Relaxed structures: amorphous Al59Zr26Y10La5 oxynitride with 46% N

A learned potential made each cell by melting and quenching, and DFT then relaxed it at 0 K.

A cell of the glass, with its volume free (Al26La2N26O31Y4Zr11), relaxed in r2SCAN+rVV10:
100
Lattice="10.7218 0 0 0 10.7218 0 0 0 10.7218" pbc="T T T"
Al 4.483 10.595 0.169
Al 10.575 10.613 0.157
N 2.2 4.228 0.533
N 2.178 7.244 0.461
N 1.311 1.188 0.561
N 5.418 4.551 0.679
La 8.424 5.263 0.704
O 9.807 7.101 0.692
N 8.985 0.819 0.814
O 4.917 7.63 0.85
Al 7.613 10.223 0.855
N 5.974 0.103 1.096
Al 0.852 2.962 1.065
O 3.312 9.948 1.366
La 6.351 2.483 1.494
Al 2.332 5.725 1.573
Al 5.364 6.088 1.628
N 0.135 9.836 1.917
Al 1.8 10.673 1.979
Al 3.78 8.339 2.215
Zr 0.361 7.766 2.258
O 6.929 6.488 2.405
Al 9.369 0.037 2.565
O 3.824 6.248 2.564
O 0.296 3.267 2.684
O 8.038 3.733 2.702
N 7.8 9.726 2.693
O 1.081 5.813 2.844
Al 5.909 10.481 3.039
O 5.066 1.411 3.126
Al 6.974 8.129 3.128
O 2.212 8.356 3.137
Al 9.457 3.023 3.425
N 5.163 8.794 3.436
O 2.71 3.953 3.578
O 9.686 7.608 3.638
N 2.049 0.574 3.701
Zr 3.4 2.104 3.913
N 9.572 1.252 3.968
Al 0.931 4.358 4.1
O 5.329 4.629 4.484
Zr 3.508 5.621 4.581
Al 0.569 1.163 4.665
O 9.764 4.238 4.72
Y 7.553 5.302 4.707
O 7.224 7.629 4.816
O 6.254 -0.001 4.985
Y 2.296 9.283 5.103
O 1.141 2.746 5.229
Zr 9.276 8.183 5.518
Y 8.011 1.138 5.621
Zr 5.373 8.474 5.632
N 1.455 5.416 5.703
N 3.691 7.364 5.704
N 4.197 2.076 5.809
O 7.032 3.167 5.872
Al 5.213 3.597 6.027
O 0.464 8.514 5.952
O 0.948 0.311 6.213
Al 5.184 0.606 6.321
N 9.102 6.325 6.386
O 3.933 4.854 6.57
N 4.074 9.929 6.57
N 8.968 10.123 6.557
Zr 10.431 4.938 6.778
Y 2.245 2.021 6.978
N 6.718 5.579 7.02
Zr 2.457 6.386 7.334
O 6.713 8.289 7.394
Al 7.29 3.88 7.532
N 6.464 0.765 7.71
Al 7.848 6.822 7.738
Zr 0.196 9.729 7.731
Al 5.143 5.369 7.848
O 8.991 3.445 7.868
N 5.501 3.551 8.171
O 9.293 8.246 8.15
N 2.009 8.301 8.171
Al 3.269 9.634 8.191
Zr 7.686 9.852 8.152
O 2.174 0.284 8.566
N 0.699 5.882 8.624
N 1.998 3.103 8.834
O 10.019 0.464 9.023
Al 5.785 1.93 8.978
N 3.958 6.075 9.031
O 8.075 6.49 9.49
O 4.238 9.287 9.629
Zr 9.184 2.182 9.74
Al 1.01 4.393 9.691
Al 1.154 7.496 9.665
Al 2.384 1.551 9.817
Al 9.161 7.919 9.938
O 0.08 8.973 9.946
O 7.227 2.495 9.956
N 4.271 1.648 10.113
Zr 3.972 4.032 10.057
Al 3.816 7.559 10.191
O 7.963 9.215 10.184
N 10.236 3.669 10.631

A cell of the glass, with its volume free (Al25La2N26O31Y5Zr11), relaxed in r2SCAN+rVV10:
100
Lattice="10.8843 0 0 0 10.8843 0 0 0 10.8843" pbc="T T T"
N 10.861 1.785 0.118
N 7.963 6.592 0.32
Zr 10.663 10.523 0.289
O 4.349 0.702 0.419
O 7.402 1.151 0.547
O 2.417 4.487 0.491
N 6.201 9.352 0.513
Al 3.199 10.21 0.613
Zr 3.526 2.776 0.728
Al 9.81 3.13 0.803
Zr 8.29 8.482 0.774
N 4.922 6.66 1.031
O 10.536 8.608 1.086
Al 5.993 0.229 1.195
O 8.235 3.778 1.18
O 1.717 10.844 1.263
N 5.326 3.348 1.624
O 1.285 6.632 1.666
Al 8.319 5.484 1.764
Al 5.236 8.324 1.803
Al 0.766 1.558 1.916
O 3.685 9.17 1.928
Zr 1.104 4.62 2.104
O 10.403 0.319 2.403
N 2.348 2.46 2.358
O 10.61 3.025 2.401
Al 10.601 7.362 2.374
O 9.962 5.646 2.503
O 8.829 8.102 2.753
N 6.159 0.657 2.944
Y 4.987 5.488 2.931
Al 6.084 2.482 3.157
N 7.167 5.691 3.197
N 5.985 8.332 3.504
Y 8.691 0.9 3.603
La 2.127 9.675 3.684
N 2.263 4.838 3.76
Al 7.567 7.419 3.809
O 7.687 2.796 3.855
O 0.554 7.655 3.935
Al 5.981 10.162 4.109
O 3.313 7.402 4.29
Zr 2.877 2.937 4.396
O 5.006 3.287 4.445
Al 1.859 6.46 4.506
Y 8.436 4.7 4.782
O 7.586 10.231 4.885
N 2.204 1.041 4.976
Al 4.761 8.121 5.008
N 4.405 9.942 5.029
O 8.558 7.074 5.305
O 9.735 0.744 5.616
O 10.207 3.772 5.608
O 0.633 9.57 5.654
Al 3.682 0.353 6.029
Zr 10.538 7.883 5.976
N 0.975 6.218 6.081
Al 5.578 3.223 6.212
N 5.598 7.137 6.27
Al 8.52 10.485 6.324
O 2.318 3.671 6.407
Zr 0.913 0.574 6.5
O 7.276 3.645 6.477
Al 0.673 4.404 6.501
N 4.484 1.852 6.856
Y 9.136 2.465 7.107
N 9.018 8.978 7.241
Zr 7.375 7.477 7.331
O 7.86 0.769 7.419
N 5.041 4.492 7.481
N 2.688 10.697 7.518
Al 3.548 3.412 7.721
Al 4.705 6.334 7.711
N 0.257 1.978 7.839
Al 1.331 6.38 7.891
N 8.23 5.844 8.064
Al 6.911 4.464 8.199
N 0.674 8.034 8.203
N 0.336 4.82 8.313
O 3.03 6.341 8.364
Al 1.989 9.402 8.635
Al 10.134 9.096 8.733
O 5.6 10.223 8.667
Zr 4.179 0.867 8.759
N 5.748 7.32 9.024
O 8.336 3.441 9.086
Al 9.509 4.968 9.157
O 0.57 10.29 9.301
Y 7.411 0.22 9.384
O 5.88 1.969 9.415
N 2.994 2.613 9.367
Zr 0.883 2.981 9.42
Al 5.155 8.9 9.72
O 6.177 4.739 9.899
N 3.293 9.217 9.968
N 9.018 9.668 10.101
Al 6.225 6.379 10.552
O 10.391 4.45 10.684
La 2.78 6.804 10.838
Zr 6.719 3.083 10.878

A cell of the glass, with its volume free (Al25La2N27O30Y4Zr12), relaxed in r2SCAN+rVV10:
100
Lattice="10.7933 0 0 0 10.7933 0 0 0 10.7933" pbc="T T T"
N 8.502 0.716 0.287
N 2.684 6.328 0.344
O 5.388 7.685 0.25
Al 8.083 2.462 0.447
O 0.774 1.661 0.59
Al 0.354 3.514 0.608
N 3.597 2.283 0.659
Al 5.09 3.361 0.794
Al 7.106 7.904 0.751
N 10.448 6.522 0.945
O 7.548 6.12 1.043
N 9.336 3.727 1.129
Al 3.999 0.536 1.202
Zr 4.5 6.119 1.216
O 2.427 10.503 1.229
O 6.533 2.522 1.301
O 10.146 9.673 1.622
Al 9.115 5.547 1.662
Al 1.286 6.073 1.66
Al 8.838 0.135 1.998
N 1.213 4.207 2.109
Al 1.145 0.716 2.201
Al 2.84 3.248 2.191
N 4.497 4.177 2.382
N 7.152 8.47 2.44
N 4.781 0.165 2.846
N 10.104 1.305 2.888
Al 0.118 8.694 2.952
O 4.121 6.832 3.083
N 1.204 7.237 3.096
Al 6.165 9.8 3.175
Zr 9.922 3.34 3.254
O 7.559 0.247 3.372
N 2.285 1.862 3.378
Y 5.953 2.162 3.413
O 9.27 5.519 3.398
N 1.205 10.12 3.597
O 7.977 3.096 3.995
Al 2.716 7.288 4.067
Zr 3.115 10.668 4.12
Zr 7.63 7.658 4.217
Y 4.631 5.25 4.522
N 9.639 8.52 4.461
Zr 10.435 0.185 4.599
O 6.738 5.808 4.679
O 3.391 8.749 4.766
O 4.254 3.074 4.889
Y 0.05 6.279 4.883
O 0.119 4.044 4.966
N 6.337 9.183 4.991
Zr 1.922 3.076 5.112
Al 7.289 10.756 5.298
N 2.428 5.859 5.364
O 6.173 1.3 5.507
Zr 7.737 4.19 5.654
N 0.43 1.591 5.828
O 3.595 0.166 6.204
O 9.042 5.581 6.181
N 8.877 10.742 6.158
Al 9.619 8.987 6.342
O 4.75 6.722 6.455
Zr 4.61 8.842 6.529
Zr 4.65 2.188 6.652
O 0.543 9.759 6.757
Al 9.627 1.388 6.972
N 2.633 2.594 7.022
N 6.004 3.909 7.008
O 10.473 7.464 7.018
N 8.636 2.886 7.088
Al 2.907 6.419 7.123
O 8.182 8.243 7.163
Zr 1.734 0.701 7.332
Al 8.734 6.582 7.557
Al 5.393 5.544 7.67
Al 1.077 8.311 7.747
N 2.899 8.285 7.657
La 10.758 4.088 7.928
Al 7.127 2.795 8.093
O 1.424 6.124 8.303
N 6.837 6.386 8.34
N 5.656 9.38 8.288
O 10.628 1.245 8.43
O 5.93 1.521 8.398
O 3.787 5.395 8.402
Al 7.059 8.246 8.587
N 9.365 5.675 9.052
Al 5.886 0.048 9.31
O 2.349 0.592 9.26
O 0.65 8.819 9.432
Al 2.411 5.3 9.586
O 7.619 3.287 9.7
N 1.423 3.726 9.865
Zr 7.452 5.31 9.95
Zr 10.062 7.365 10.047
La 3.347 8.869 10.045
N 8.174 8.285 10.085
Al 2.218 2.06 10.254
Y 10.419 10.781 10.251
O 5.432 4.76 10.589
O 4.939 10.609 10.707

A cell of the glass, with its volume free (Al25La3N26O31Y4Zr11), relaxed in r2SCAN+rVV10:
100
Lattice="10.8197 0 0 0 10.8197 0 0 0 10.8197" pbc="T T T"
N 8.965 0.753 0.102
O 3.224 5.39 0.056
O 1.254 0.704 0.32
Zr 3.934 0.577 0.576
Al 7.013 7.999 0.562
N 10.652 8.797 0.64
Zr 5.094 6.095 1.148
N 2.974 9.412 1.099
Al 1.199 9.885 1.135
O 5.735 0.787 1.359
N 9.847 5.358 1.441
O 0.639 3.143 1.521
Zr 2.573 4.064 1.507
Al 8.106 4.825 1.475
Zr 9.229 10.257 1.607
N 7.078 6.354 1.743
Zr 0.239 6.957 1.682
Al 1.063 1.514 1.99
N 7.605 9.01 1.965
O 2.842 1.788 2.213
N 1.667 5.574 2.422
N 4.267 4.557 2.513
O 8.472 3.512 2.663
Al 10.312 3.973 2.686
N 0.426 10.715 2.697
Al 3.46 8.952 2.804
O 4.445 7.446 2.987
Al 7.872 7.483 3.161
N 8.621 0.724 3.268
O 9.773 7.536 3.324
O 1.954 8.121 3.42
Y 6.529 10.481 3.394
Al 3.473 1.148 3.746
O 0.137 2.486 3.8
Zr 2.923 6.274 3.834
N 4.19 10.273 3.861
Al 10.311 0.849 3.986
Al 7.961 2.336 4.02
Al 5.015 4.007 4.084
O 10.528 4.964 4.274
O 4.409 2.391 4.572
O 6.636 3.552 4.637
O 7.151 8.572 4.603
N 7.881 6.185 4.828
Al 9.714 6.425 4.807
O 2.202 0.83 4.91
Y 0.493 8.949 4.869
N 4.601 5.518 5.068
O 6.983 1.097 5.24
O 8.991 3.023 5.347
Al 0.099 3.565 5.314
Zr 5.646 7.243 5.385
Al 7.831 4.487 5.591
O 10.467 0.228 5.663
N 2.008 3.622 5.652
Al 3.523 10.165 5.725
O 2.303 6.733 5.927
N 9.99 7.654 6.15
Al 2.623 1.975 6.163
Al 8.181 7.994 6.174
N 4.466 8.593 6.39
Zr 5.623 2.062 6.526
N 1.891 9.534 6.525
Zr 3.171 4.92 6.571
N 4.042 0.839 6.828
Y 8.549 0.683 6.882
O 10.654 3.902 7.028
Al 0.833 0.074 7.096
O 6.767 7.188 7.144
Al 2.776 8.062 7.147
O 8.047 9.451 7.197
N 4.798 3.755 7.434
O 7.776 4.357 7.356
N 1.663 1.607 7.828
O 6.571 1.011 8.044
Al 1.121 3.424 8.188
Al 9.338 3.874 8.204
La 5.94 9.364 8.272
O 10.46 10.56 8.364
O 8.914 2.126 8.481
N 2.368 4.731 8.493
Al 3.361 0.957 8.599
O 9.372 5.631 8.956
Y 7.191 5.85 8.965
N 2.685 7.729 8.966
La 10.112 8.133 9.006
Zr 4.169 3.986 9.355
N 10.792 3.409 9.616
Al 2.142 6.145 9.622
N 4.06 10.359 9.554
Zr 10.513 1.341 9.762
O 7.897 7.892 9.837
N 3.762 2.177 10.059
La 7.139 1.998 10.286
Al 3.64 8.684 10.273
O 5.724 4.842 10.35
O 0.594 6.279 10.429
Al 10.132 4.894 10.463
O 8.168 4.12 10.642
N 5.251 7.812 10.751

A cell of the glass, with its volume free (Al26La2N26O31Y4Zr11), relaxed in r2SCAN+rVV10:
100
Lattice="10.7919 0 0 0 10.7919 0 0 0 10.7919" pbc="T T T"
O 6.921 5.166 0.013
O 2.542 7.171 0.193
O 8.119 1.484 0.336
O 1.58 2.668 0.296
Zr 9.145 5.311 0.545
Zr 7.48 8.769 0.579
Zr 9.989 10.694 0.571
O 0.29 5.913 0.746
Y 5.837 1.129 0.78
N 4.667 3.215 0.81
N 5.359 7.669 0.983
N 1.295 10.427 1.041
N 8.205 7.038 1.811
Al 8.639 2.174 1.869
O 8.29 10.073 1.92
Zr 6.357 6.216 2.026
N 8.925 3.964 2.085
Zr 1.284 1.668 2.204
Y 1.861 6.244 2.21
N 10.184 1.301 2.409
Al 4.719 8.603 2.449
O 5.493 10.177 2.403
Al 4.755 3.709 2.516
Al 1.553 9.504 2.631
O 3.657 5.067 2.71
N 7.085 1.851 2.888
O 6.252 4.455 3.047
N 2.944 8.357 3.025
N 1.196 3.629 3.212
Al 9.34 7.616 3.246
O 10.749 8.796 3.177
Al 10.228 4.181 3.394
Zr 7.178 10.733 3.528
O 1.77 0.254 3.717
N 5.42 7.322 3.723
Al 7.542 3.462 3.766
O 4.224 2.695 3.951
N 10.152 6.073 4.004
Al 3.683 7.304 4.41
O 8.106 8.417 4.364
Zr 2.676 4.103 4.454
O 2.332 6.112 4.61
Zr 10.58 0.043 4.706
N 9.116 3.467 4.777
Al 6.78 7.374 4.93
O 5.647 0.253 5.034
Al 5.415 1.999 5.118
N 8.481 0.331 5.208
O 6.63 3.251 5.388
Al 9.236 5.203 5.393
O 7.518 5.812 5.386
La 0.674 7.343 5.891
N 0.83 9.604 5.902
La 3.101 10.311 5.868
Al 8.99 2.03 6.013
O 3.38 8.022 6.036
N 10.72 1.403 6.297
N 2.307 3.39 6.397
Al 6.478 4.755 6.389
O 6.21 8.125 6.387
Zr 7.341 9.775 6.494
N 4.686 5.069 6.575
O 4.91 2.133 6.864
N 10.26 5.153 6.879
Al 1.356 2.013 7.23
Al 3.906 3.546 7.332
Al 1.137 4.583 7.393
O 9.022 8.935 7.404
O 8.061 1.964 7.622
Zr 3.911 6.65 7.614
O 2.131 0.535 7.894
Y 10.628 10.385 7.936
N 6.151 10.599 7.866
Al 6.258 1.599 7.964
O 7.381 5.067 7.959
N 1.962 6.108 8.029
Al 9.201 4.993 8.365
O 1.018 3.217 8.506
Al 8.787 8.074 8.942
O 1.032 8.773 8.936
Al 5.81 9.277 9.046
O 3.877 3.353 9.077
O 4.154 8.513 9.122
Al 6.659 6.143 9.272
N 9.613 6.494 9.33
N 7.011 7.893 9.267
N 4.85 5.824 9.39
Al 8.461 2.18 9.491
O 6.441 2.572 9.456
N 10.226 1.097 9.642
Zr 0.869 6.944 9.683
N 9.397 3.773 9.783
Al 0.18 2.738 9.934
Y 2.552 10.106 9.94
Al 5.383 4.035 10.089
N 9.259 9.134 10.342
Al 3.287 2.561 10.54
Al 4.23 7.199 10.458
O 3.801 0.894 10.56
O 6.148 10.091 10.551

A cell of the glass, with its volume free (Al25La2N26O31Y5Zr11), relaxed in r2SCAN+rVV10:
100
Lattice="10.842 0 0 0 10.842 0 0 0 10.842" pbc="T T T"
N 1.524 2.05 0.04
Al 3.928 9.52 0.181
Al 9.47 9.035 0.324
O 5.523 2.452 0.374
O 9.614 7.239 0.388
Al 9.223 2.923 0.59
Zr 1.338 4.171 0.603
N 6.046 5.662 0.726
N 0.358 9.703 0.731
Al 0.49 0.774 1.048
N 1.842 6.469 1.081
Al 6.205 3.869 1.242
Zr 6.486 7.711 1.244
O 8.014 9.212 1.261
N 9.636 1.357 1.39
O 7.927 3.757 1.358
N 4.591 8.295 1.43
O 3.088 4.048 1.538
O 3.605 10.629 1.524
Y 3.563 1.935 1.593
O 10.459 3.97 1.595
Y 3.926 5.999 2.041
Zr 0.952 8.045 2.074
La 8.694 5.711 2.417
O 1.255 1.145 2.662
Y 8.358 0.021 2.799
Al 3.984 9.439 2.82
O 6.542 0.985 2.888
O 5.713 3.898 2.999
N 6.585 6.891 3.136
Zr 10.517 2.707 3.337
N 10.667 6.918 3.439
N 2.254 9.038 3.43
O 10.52 9.834 3.474
O 4.036 1.951 3.735
Al 5.776 2.234 3.74
Al 1.284 10.594 3.746
O 9.206 4.254 4.152
O 9.287 1.471 4.342
N 1.204 3.633 4.254
N 3.312 6.266 4.271
Al 6.345 8.156 4.441
Zr 1.247 5.665 4.506
N 4.79 9.195 4.459
N 7.976 9.054 4.702
Zr 10.008 8.508 4.824
Y 5.43 5.254 4.922
Al 3.022 8.106 5.007
O 1.566 0.481 5.319
O 6.661 2.497 5.317
Y 2.702 2.376 5.405
Al 8.345 1.954 5.711
O 1.362 7.512 5.658
Al 9.208 4.676 5.851
O 5.919 7.159 5.929
Al 4.617 10.063 6.089
O 4.508 0.946 6.366
N 4.405 3.775 6.383
O 7.63 5.264 6.437
Al 7.665 9.737 6.358
N 10.774 5.433 6.488
N 10.568 9.556 6.512
O 8.053 0.534 6.68
Al 5.508 2.317 6.697
N 3.064 9.277 6.739
Al 1.401 10.268 6.726
N 9.132 3.119 6.923
Al 1.004 6.761 7.193
O 6.051 9.602 7.162
O 8.318 8.434 7.451
Zr 6.927 6.954 7.652
N 1.791 2.97 7.766
O 2.454 5.951 7.797
Al 9.944 8.757 7.97
Zr 0.066 3.927 8.063
Zr 3.563 4.197 8.148
O 6.394 2.4 8.266
Zr 7.753 4.036 8.365
O 5.936 5.216 8.49
Al 3.172 9.796 8.527
N 1.551 0.003 8.558
N 0.334 7.654 8.744
La 8.969 0.97 8.769
O 8.596 5.941 8.816
Al 6.057 9.638 9.017
Al 2.163 1.704 9.147
O 3.883 2.333 9.157
N 6.115 7.815 9.485
O 9.706 9.65 9.491
O 7.012 0.199 9.589
N 9.181 3.183 9.607
N 4.535 10.54 9.559
Al 5.471 1.449 9.67
Al 10.04 6.404 9.724
N 0.546 5.127 9.752
Al 0.92 9.491 9.786
Al 5.454 6.116 9.936
Zr 2.172 6.732 9.857
O 3.785 5.511 9.955
N 2.625 8.721 9.969
